Relaxed point defects in Gd2Ni2In (Cmmm)

Each is one defect in a periodic cell, named by the atoms that it adds and removes. Nearby atoms may have rearranged, and its site needn't be the most stable one. Unless it was free, the lattice is the bulk crystal's, which may come from another functional.

One interstitial H atom (Gd8HIn4Ni8, net moment 0.1 μB), relaxed in r2SCAN with the lattice free:
21
Lattice="0 14.1982 0 1.9674 21.2973 3.7233 5.9053 -21.2973 -3.7249" pbc="T T T"
Gd 5.92 -9.139 -3.662
Ni 3.947 -4.329 -1.891
Ni 3.915 -9.979 -1.831
In 3.942 -7.17 -1.8
Ni 5.946 -2.88 -1.795
In 5.919 -0.071 -1.825
Ni 5.914 2.77 -1.735
Gd 3.885 1.854 0.047
H 5.914 2.775 0.049
Gd 1.978 5.06 0.05
Gd 5.914 5.063 0.049
Gd 1.978 9.006 0.05
Gd 5.914 9.003 0.049
Gd 3.941 12.158 0.037
Gd 0.071 1.854 0.053
Ni 2.009 11.312 1.903
Ni 1.976 16.961 1.922
Ni 3.914 18.411 1.92
In 3.942 21.21 1.872
Ni 3.947 24.06 1.901
In 1.981 14.111 1.951
